Relaxed crystal structures

Zn2Sn2Sb3P (C2), relaxed in HSE06:
{"group": "C2", "cell": {"a": 13.733, "b": 6.168, "c": 6.145, "beta": 116.28}, "sites": [["Zn", "4c", 0.1151, 0, 0.8409], ["Sn", "4c", 0.121, 0.462, 0.3854], ["Sb", "2a", 0, 0.748, 0], ["Sb", "4c", 0.2495, 0.7281, 0.7779], ["P", "2b", 0, 0.2178, 0.5]]}

ZnIn2SnO6 (R3), relaxed in HSE06:
{"group": "R3", "cell": {"a": 5.389, "c": 14.354}, "sites": [["Zn", "3a", 0, 0, 0], ["In", "3a", 0, 0, 0.2202], ["In", "3a", 0, 0, 0.7243], ["Sn", "3a", 0, 0, 0.5137], ["O", "9b", 0.0098, 0.7112, 0.6123], ["O", "9b", 0.019, 0.3153, 0.1154]]}

ZnIn2SnP4 (I-42m), relaxed in HSE06:
{"group": "I-42m", "cell": {"a": 5.784, "c": 11.586}, "sites": [["Zn", "2a", 0, 0, 0], ["In", "4d", 0, 0.5, 0.25], ["Sn", "2b", 0, 0, 0.5], ["P", "8i", 0.2422, 0.2422, 0.1194]]}

ZnSnO3 (R3c), relaxed in HSE06:
{"group": "R3c", "cell": {"a": 5.265, "c": 14.025}, "sites": [["Zn", "6a", 0, 0, 0], ["Sn", "6a", 0, 0, 0.2177], ["O", "18b", 0.0371, 0.3559, 0.2879]]}

ZnSnO3 (R-3), relaxed in HSE06:
{"group": "R-3", "cell": {"a": 5.293, "c": 14.118}, "sites": [["Zn", "6c", 0, 0, 0.3651], ["Sn", "6c", 0, 0, 0.1504], ["O", "18f", 0.3071, 0.0089, 0.2474]]}
